Relaxed structures: I-42d SiO2(110) on Pmc21 AlInN2(010) [wurtzite (10-10)]

3 cells of SiO2(110) on 4 of AlInN2(010), with [1-10] along [100]; the film is strained by −1.9% and −4.8% in the plane and +1.1% along its normal. The learned potential PET-MAD placed the film on the substrate, for up to three pairs of terminations. DFT then relaxed up to 6 Å on each side of the interface, with the rest of the substrate held and the rest of the film rigid, and the same atoms of each slab alone.

The strained slab of I-42d SiO2(110) alone (66 O and 33 Si atoms), relaxed in r2SCAN+rVV10:
99
Lattice="-6.5761 0 0 -3.288 -10.7364 0 0 0 33.6" pbc="T T F"
O -6.73 -6.8 7.169
O -1.553 -1.423 8.092
Si -5.777 -6.876 8.346
O -4.442 -5.771 8.291
O -5.393 -1.391 8.733
Si -0.314 -0.797 8.691
O -5.038 -8.279 8.791
Si -3.404 -4.75 8.776
O -1.85 -4.962 8.874
O -3.776 -3.333 9.331
O -3.534 -10.216 9.602
O -6.415 -6.433 9.849
Si -4.758 -9.218 10.033
Si -4.811 -2.255 9.957
Si -7.83 -5.798 10.158
O -5.985 -10.146 10.53
O -2.538 -6.724 10.521
O -6.049 -3.075 10.58
O -4.172 -1.413 11.159
O -4.299 -8.427 11.374
O -7.683 -4.842 11.467
Si -3.043 -0.408 11.738
Si -3.032 -7.555 11.817
Si -6.383 -3.977 11.87
O -1.789 -1.313 12.235
O -8.36 -8.458 12.267
O -5.107 -4.886 12.252
O -6.81 -10.342 13.059
O -3.43 -6.646 13.088
O -6.712 -3.091 13.169
Si -7.994 -9.351 13.543
Si -4.706 -5.772 13.543
Si -1.418 -2.193 13.543
O -9.24 -10.264 13.996
O -5.952 -6.686 13.996
O -2.664 -3.107 13.996
O -7.599 -8.472 14.834
O -4.311 -4.893 14.834
O -1.023 -1.314 14.834
Si -6.351 -7.561 15.289
Si -3.063 -3.982 15.289
Si -6.351 -0.403 15.289
O -5.106 -8.473 15.745
O -1.817 -4.895 15.745
O -5.106 -1.316 15.745
O -3.456 -10.259 16.579
O -6.744 -6.68 16.579
O -3.456 -3.101 16.579
Si -4.706 -9.351 17.036
Si -7.994 -5.772 17.036
Si -4.706 -2.193 17.036
O -5.952 -10.264 17.489
O -2.664 -6.686 17.489
O -5.952 -3.107 17.489
O -4.311 -8.472 18.327
O -7.599 -4.893 18.327
O -4.311 -1.314 18.327
Si -3.063 -7.561 18.781
Si -6.351 -3.982 18.781
Si -3.063 -0.403 18.781
O -8.393 -8.473 19.238
O -5.106 -4.895 19.238
O -1.817 -1.316 19.238
O -6.744 -10.259 20.072
O -3.456 -6.68 20.072
O -6.744 -3.101 20.072
Si -7.994 -9.351 20.529
Si -4.706 -5.772 20.529
Si -1.418 -2.193 20.529
O -9.24 -10.264 20.982
O -5.952 -6.686 20.982
O -2.664 -3.107 20.982
O -7.598 -8.478 21.827
O -4.31 -4.899 21.827
O -1.022 -1.32 21.827
Si -6.347 -7.564 22.272
Si -3.059 -3.985 22.272
Si -6.347 -0.406 22.272
O -5.088 -8.455 22.74
O -1.8 -4.876 22.74
O -5.088 -1.298 22.74
O -3.462 -10.266 23.563
O -6.75 -6.687 23.563
O -3.462 -3.108 23.563
Si -4.694 -9.336 24.031
Si -7.982 -5.758 24.031
Si -4.694 -2.179 24.031
O -5.979 -10.214 24.477
O -2.691 -6.635 24.477
O -5.979 -3.056 24.477
O -4.212 -8.484 25.315
O -7.5 -4.906 25.315
O -4.212 -1.327 25.315
Si -2.799 -7.788 25.604
Si -6.087 -4.21 25.604
Si -2.799 -0.631 25.604
O -8.271 -8.208 26.545
O -4.984 -4.629 26.545
O -1.695 -1.05 26.545
